Relaxed crystal structures

KPd5 (P6/mmm), relaxed in r2SCAN:
{"group": "P6/mmm", "cell": {"a": 5.437, "c": 4.348}, "sites": [["K", "1a", 0, 0, 0], ["Pd", "2c", "1/3", "2/3", 0], ["Pd", "3g", 0.5, 0, 0.5]]}
